Relaxed surfaces of BaAuSi (P213)

Miller indices refer to the conventional cell with roughly a = 6.8 Å. A slab's termination, or an adsorbate's site, needn't be the most stable one. Unless it was free, the lattice is the bulk crystal's, which may come from another functional.

A (520) slab (36 Au, 36 Ba and 36 Si atoms), relaxed in r2SCAN:
108
Lattice="6.8244 0 0 0 36.7506 0 0 0 28.3496" pbc="T T F"
Si 1.024 26.836 8.187
Au 2.476 28.708 8.34
Au 0.738 32.375 8.575
Si 2.702 31.054 8.749
Ba 5.9 29.55 8.851
Ba 4.128 25.723 8.96
Ba 2.753 34.942 8.959
Ba 0.844 1.94 9.21
Si 0.96 5.228 9.346
Si 5.705 33.634 9.385
Au 2.352 7.172 9.544
Au 0.712 10.849 9.802
Si 4.527 0.902 10.008
Si 2.665 9.513 9.989
Ba 5.867 8.004 10.085
Ba 4.186 4.241 10.203
Ba 2.729 13.426 10.168
Au 4.148 32.064 10.431
Au 6.141 35.796 10.351
Ba 0.876 17.234 10.475
Au 0.683 26.153 10.456
Si 5.688 12.128 10.605
Si 1.064 20.542 10.708
Au 2.478 22.491 10.848
Si 4.507 16.151 11.208
Ba 4.228 19.512 11.493
Ba 2.642 28.746 11.54
Au 4.144 10.542 11.637
Au 6.125 14.302 11.557
Si 2.333 24.777 11.601
Si 5.692 27.263 11.628
Au 2.763 0.992 11.724
Au 0.671 4.576 11.689
Ba 5.985 23.199 11.725
Ba 0.837 32.45 11.87
Si 1.165 35.875 11.954
Ba 2.621 7.219 12.742
Si 4.548 31.255 12.689
Si 2.293 3.143 12.827
Au 6.152 29.392 12.774
Si 5.688 5.738 12.881
Au 4.141 25.8 12.914
Ba 4.215 34.656 12.883
Ba 6.044 1.661 13.003
Au 2.768 16.206 12.959
Au 0.684 19.828 13.02
Ba 0.834 10.915 13.081
Si 1.162 14.336 13.156
Si 4.541 9.716 13.896
Au 6.148 7.867 13.999
Au 4.111 4.231 14.09
Ba 4.218 13.139 14.106
Si 2.301 18.345 14.094
Ba 2.622 22.397 14.135
Ba 6.034 16.889 14.215
Ba 0.806 26.146 14.244
Si 5.714 20.94 14.255
Au 0.699 35.054 14.259
Au 2.736 31.418 14.351
Si 1.129 29.569 14.453
Si 4.575 24.949 15.194
Ba 2.632 0.874 15.346
Au 4.096 19.457 15.329
Ba 4.246 28.37 15.269
Au 0.729 13.485 15.436
Au 6.18 23.079 15.391
Ba 0.802 4.629 15.466
Si 2.276 33.547 15.469
Si 5.705 36.142 15.523
Au 2.74 9.893 15.576
Ba 6.034 32.066 15.607
Si 1.136 8.03 15.661
Si 4.577 3.41 16.396
Ba 4.249 6.835 16.48
Au 6.175 1.543 16.626
Ba 2.573 16.086 16.625
Si 2.28 12.022 16.722
Si 5.746 14.508 16.749
Au 0.732 28.743 16.713
Au 4.083 34.709 16.66
Ba 6.054 10.539 16.809
Au 2.712 24.983 16.793
Ba 0.815 19.773 16.856
Si 1.095 23.134 17.141
Au 5.89 16.794 17.502
Si 4.476 18.743 17.642
Si 2.276 27.158 17.745
Au 0.735 7.221 17.919
Au 4.095 13.132 17.894
Ba 4.288 22.051 17.874
Au 2.728 3.489 17.999
Ba 0.774 35.044 18.146
Ba 6.141 25.859 18.181
Si 1.114 1.632 18.341
Ba 2.454 31.281 18.265
Si 6.077 29.772 18.361
Au 4.124 28.436 18.547
Au 5.764 32.113 18.805
Si 2.292 5.652 18.964
Si 4.372 34.057 19.004
Ba 4.256 0.594 19.139
Ba 6.165 4.344 19.391
Ba 0.716 13.562 19.39
Ba 2.488 9.735 19.498
Si 6.114 8.231 19.601
Au 4.15 6.91 19.775
Au 5.889 10.577 20.009
Si 4.436 12.449 20.163
